Relaxed crystal structures

V3Mo2B6 (Cmmm), no spin, relaxed in r2SCAN:
{"group": "Cmmm", "cell": {"a": 3.014, "b": 21.662, "c": 3.08}, "sites": [["V", "2a", 0, 0, 0], ["V", "4i", 0, 0.3872, 0], ["Mo", "4j", 0, 0.1919, 0.5], ["B", "4i", 0, 0.2741, 0], ["B", "4j", 0, 0.0823, 0.5], ["B", "4j", 0, 0.4603, 0.5]]}
